Relaxed crystal structures

Mg3CrSe4 (Pm-3m), relaxed in r2SCAN:
{"group": "Pm-3m", "cell": {"a": 5.434}, "sites": [["Cr", "1a", 0, 0, 0], ["Mg", "3c", 0, 0.5, 0.5], ["Se", "3d", 0.5, 0, 0], ["Se", "1b", 0.5, 0.5, 0.5]]}
